Relaxed structures: ZrS2I2

In a sheet of ZrS2I2, one S atom in 12 (site 2 of 2) was replaced by As or Te. All runs used one cell of 30 atoms, in which the atoms and the in-plane lattice relaxed.

A sheet of ZrS2I2, relaxed in r2SCAN+rVV10:
30
Lattice="10.6494 -6.2568 0 0.2183 12.5629 0 0 0 17.0573" pbc="T T F"
S 7.086 -0.13 6.538
S 3.609 6.143 6.538
S 10.782 6.16 6.538
I 9.714 -2.959 6.788
I 3.336 0.788 6.788
I 10.509 0.804 6.788
I 6.237 3.314 6.788
I 7.032 7.078 6.788
I 2.76 9.588 6.788
S 6.253 -1.549 7.777
S 2.776 4.724 7.777
S 9.948 4.741 7.777
Zr 9.194 -5.402 8.529
Zr 1.456 -0.855 8.529
Zr 8.628 -0.839 8.529
Zr 5.717 0.872 8.529
Zr 5.151 5.434 8.529
Zr 2.24 7.145 8.529
S 0.92 1.566 9.281
S 8.092 1.582 9.281
S 4.615 7.855 9.281
I 8.108 -3.282 10.269
I 3.836 -0.772 10.269
I 4.631 2.992 10.269
I 0.359 5.502 10.269
I 7.531 5.518 10.269
I 1.154 9.265 10.269
S 0.086 0.146 10.52
S 7.258 0.163 10.52
S 3.781 6.436 10.52

As substituting for S (site 2 of 2) in a sheet of ZrS2I2, 1 in 12, spin-polarized, relaxed in HSE06:
30
Lattice="10.8198 -6.3569 0 0.1813 12.695 0 0 0 17.0573" pbc="T T F"
S 7.18 -0.166 6.538
S 3.654 6.22 6.644
S 10.933 6.222 6.569
I 9.838 -3.02 6.814
I 3.393 0.766 6.814
I 10.611 0.754 6.764
I 6.313 3.279 6.764
I 7.168 7.071 6.796
I 2.688 9.704 6.796
S 6.353 -1.573 7.782
S 10.103 4.809 7.803
As 2.728 4.644 7.854
Zr 9.37 -5.476 8.543
Zr 8.727 -0.867 8.514
Zr 1.475 -0.838 8.543
Zr 5.814 0.844 8.514
Zr 5.286 5.432 8.491
Zr 2.172 7.262 8.491
S 8.18 1.537 9.259
S 0.925 1.575 9.286
S 4.607 7.841 9.291
I 8.294 -3.315 10.25
I 3.887 -0.726 10.25
I 4.858 3 10.275
I 7.638 5.637 10.28
I 0.256 5.703 10.275
I 1.206 9.416 10.28
S 3.732 6.353 10.368
S 7.351 0.126 10.492
S 0.095 0.162 10.519

As substituting for S (site 2 of 2) in a sheet of ZrS2I2, 1 in 12, spin-polarized, relaxed in PBEsol:
30
Lattice="10.6806 -6.2751 0 0.1211 12.4332 0 0 0 17.0573" pbc="T T F"
S 7.064 -0.204 6.532
S 10.732 6.04 6.565
S 3.559 6.058 6.628
I 9.765 -2.982 6.835
I 10.425 0.743 6.777
I 3.322 0.803 6.835
I 6.255 3.193 6.777
I 7.019 6.936 6.803
I 2.642 9.508 6.803
S 6.233 -1.617 7.793
S 9.899 4.622 7.814
As 2.63 4.477 7.865
Zr 9.25 -5.402 8.546
Zr 8.594 -0.887 8.516
Zr 1.459 -0.825 8.546
Zr 5.722 0.8 8.516
Zr 5.174 5.291 8.487
Zr 2.103 7.096 8.487
S 8.075 1.516 9.256
S 0.932 1.587 9.282
S 4.526 7.703 9.257
I 8.128 -3.297 10.24
I 3.844 -0.78 10.24
I 4.708 2.905 10.256
I 7.501 5.438 10.267
I 0.246 5.527 10.256
I 1.099 9.2 10.267
S 3.659 6.228 10.379
S 7.241 0.098 10.505
S 0.097 0.165 10.529

As substituting for S (site 2 of 2) in a sheet of ZrS2I2, 1 in 12, spin-polarized, relaxed in r2SCAN:
30
Lattice="10.8385 -6.3679 0 0.1815 12.7167 0 0 0 17.0573" pbc="T T F"
S 7.191 -0.169 6.533
S 3.661 6.231 6.624
S 10.952 6.233 6.557
I 9.882 -3.008 6.806
I 3.4 0.8 6.806
I 10.624 0.794 6.76
I 6.361 3.299 6.76
I 7.18 7.113 6.784
I 2.718 9.734 6.784
S 6.359 -1.584 7.778
As 2.731 4.649 7.834
S 10.117 4.812 7.79
Zr 9.383 -5.484 8.543
Zr 8.744 -0.871 8.521
Zr 1.481 -0.841 8.543
Zr 5.821 0.846 8.521
Zr 5.296 5.44 8.487
Zr 2.174 7.274 8.487
S 8.197 1.544 9.278
S 0.931 1.585 9.297
S 4.622 7.866 9.284
I 8.276 -3.338 10.261
I 3.894 -0.764 10.261
I 4.826 2.992 10.283
I 7.652 5.609 10.285
I 0.264 5.672 10.283
I 1.175 9.415 10.285
S 3.749 6.381 10.38
S 7.363 0.124 10.511
S 0.096 0.163 10.53

As substituting for S (site 2 of 2) in a sheet of ZrS2I2, 1 in 12, spin-polarized, relaxed in r2SCAN+rVV10:
30
Lattice="10.766 -6.3253 0 0.1502 12.5804 0 0 0 17.0573" pbc="T T F"
S 7.128 -0.192 6.528
S 3.612 6.148 6.619
S 10.845 6.134 6.557
I 9.836 -2.991 6.808
I 3.365 0.81 6.808
I 10.531 0.787 6.76
I 6.327 3.257 6.76
I 7.1 7.046 6.787
I 2.699 9.632 6.787
S 6.298 -1.606 7.778
As 2.683 4.566 7.831
S 10.01 4.713 7.794
Zr 9.319 -5.446 8.545
Zr 8.676 -0.882 8.519
Zr 1.472 -0.836 8.545
Zr 5.772 0.824 8.519
Zr 5.238 5.369 8.488
Zr 2.14 7.189 8.488
S 8.142 1.533 9.275
S 0.934 1.59 9.298
S 4.58 7.795 9.282
I 8.189 -3.329 10.26
I 3.872 -0.792 10.26
I 4.752 2.941 10.28
I 7.583 5.504 10.285
I 0.256 5.582 10.28
I 1.117 9.303 10.285
S 3.709 6.313 10.387
S 7.308 0.114 10.513
S 0.099 0.169 10.535

Te substituting for S (site 2 of 2) in a sheet of ZrS2I2, 1 in 12, relaxed in HSE06:
30
Lattice="10.7918 -6.3404 0 0.2127 12.7163 0 0 0 17.0573" pbc="T T F"
S 3.748 6.379 6.531
S 7.177 -0.139 6.587
S 10.935 6.257 6.567
I 9.742 -3.009 6.81
I 3.422 0.705 6.81
I 10.602 0.798 6.814
I 6.328 3.309 6.814
I 7.165 7.098 6.799
I 2.712 9.714 6.799
Te 2.654 4.518 7.523
S 6.35 -1.546 7.83
S 10.103 4.842 7.796
Zr 9.331 -5.469 8.542
Zr 1.472 -0.852 8.542
Zr 5.23 5.501 8.491
Zr 2.26 7.247 8.491
Zr 8.724 -0.841 8.561
Zr 5.81 0.871 8.561
S 0.917 1.561 9.28
S 8.174 1.559 9.313
S 4.65 7.914 9.303
I 8.298 -3.305 10.281
I 3.865 -0.7 10.281
I 4.808 3.047 10.28
I 0.321 5.683 10.28
I 7.618 5.656 10.252
I 1.232 9.407 10.252
S 3.775 6.426 10.411
S 7.342 0.143 10.542
S 0.09 0.153 10.519

Te substituting for S (site 2 of 2) in a sheet of ZrS2I2, 1 in 12, relaxed in PBEsol:
30
Lattice="10.6505 -6.2574 0 0.1687 12.4796 0 0 0 17.0573" pbc="T T F"
S 3.669 6.244 6.531
S 7.067 -0.164 6.578
S 10.747 6.099 6.553
I 9.636 -2.973 6.813
I 3.363 0.712 6.813
I 10.434 0.781 6.828
I 6.254 3.237 6.828
I 7.018 6.982 6.812
I 2.683 9.529 6.812
Te 2.572 4.378 7.556
S 6.236 -1.579 7.834
S 9.913 4.68 7.802
Zr 9.208 -5.393 8.536
Zr 1.457 -0.839 8.536
Zr 5.135 5.381 8.499
Zr 2.201 7.105 8.499
Zr 8.597 -0.854 8.56
Zr 5.719 0.836 8.56
S 8.072 1.546 9.303
S 0.927 1.577 9.252
S 4.578 7.792 9.297
I 7.502 5.482 10.24
I 1.136 9.222 10.24
I 8.141 -3.281 10.266
I 3.821 -0.743 10.266
I 4.686 2.964 10.273
I 0.309 5.536 10.273
S 3.704 6.305 10.433
S 7.236 0.124 10.549
S 0.099 0.169 10.518

Te substituting for S (site 2 of 2) in a sheet of ZrS2I2, 1 in 12, relaxed in r2SCAN:
30
Lattice="10.8131 -6.3529 0 0.218 12.7498 0 0 0 17.0573" pbc="T T F"
S 3.761 6.401 6.526
S 7.193 -0.135 6.577
S 10.962 6.279 6.551
I 9.779 -3 6.796
I 3.432 0.729 6.796
I 10.623 0.837 6.809
I 6.373 3.334 6.809
I 7.178 7.15 6.793
I 2.752 9.751 6.793
Te 2.66 4.527 7.511
S 6.361 -1.552 7.818
S 10.126 4.856 7.782
Zr 9.347 -5.477 8.538
Zr 1.479 -0.855 8.538
Zr 5.248 5.517 8.494
Zr 2.265 7.27 8.494
Zr 8.745 -0.843 8.563
Zr 5.82 0.876 8.563
S 0.925 1.574 9.281
S 8.194 1.568 9.327
S 4.666 7.942 9.319
I 8.284 -3.326 10.287
I 3.875 -0.736 10.287
I 4.791 3.04 10.293
I 7.643 5.64 10.259
I 0.323 5.665 10.293
I 1.206 9.422 10.259
S 3.787 6.445 10.425
S 0.094 0.159 10.525
S 7.357 0.143 10.555

Te substituting for S (site 2 of 2) in a sheet of ZrS2I2, 1 in 12, relaxed in r2SCAN+rVV10:
30
Lattice="10.7429 -6.3117 0 0.1905 12.6226 0 0 0 17.0573" pbc="T T F"
S 10.861 6.187 6.549
S 3.718 6.328 6.521
S 7.133 -0.158 6.575
I 9.722 -2.985 6.793
I 3.404 0.728 6.793
I 10.536 0.826 6.81
I 6.336 3.294 6.81
I 7.104 7.085 6.794
I 2.731 9.655 6.794
Te 2.619 4.459 7.517
S 6.301 -1.573 7.821
S 10.026 4.766 7.784
Zr 9.285 -5.44 8.539
Zr 1.471 -0.849 8.539
Zr 5.198 5.453 8.495
Zr 2.233 7.195 8.495
Zr 8.68 -0.853 8.563
Zr 5.772 0.855 8.563
S 0.929 1.581 9.277
S 8.141 1.559 9.324
S 4.629 7.878 9.315
I 8.203 -3.317 10.286
I 3.852 -0.761 10.286
I 4.723 2.994 10.291
I 7.58 5.543 10.26
I 0.316 5.583 10.291
I 1.153 9.319 10.26
S 3.752 6.386 10.431
S 0.099 0.169 10.527
S 7.305 0.135 10.558
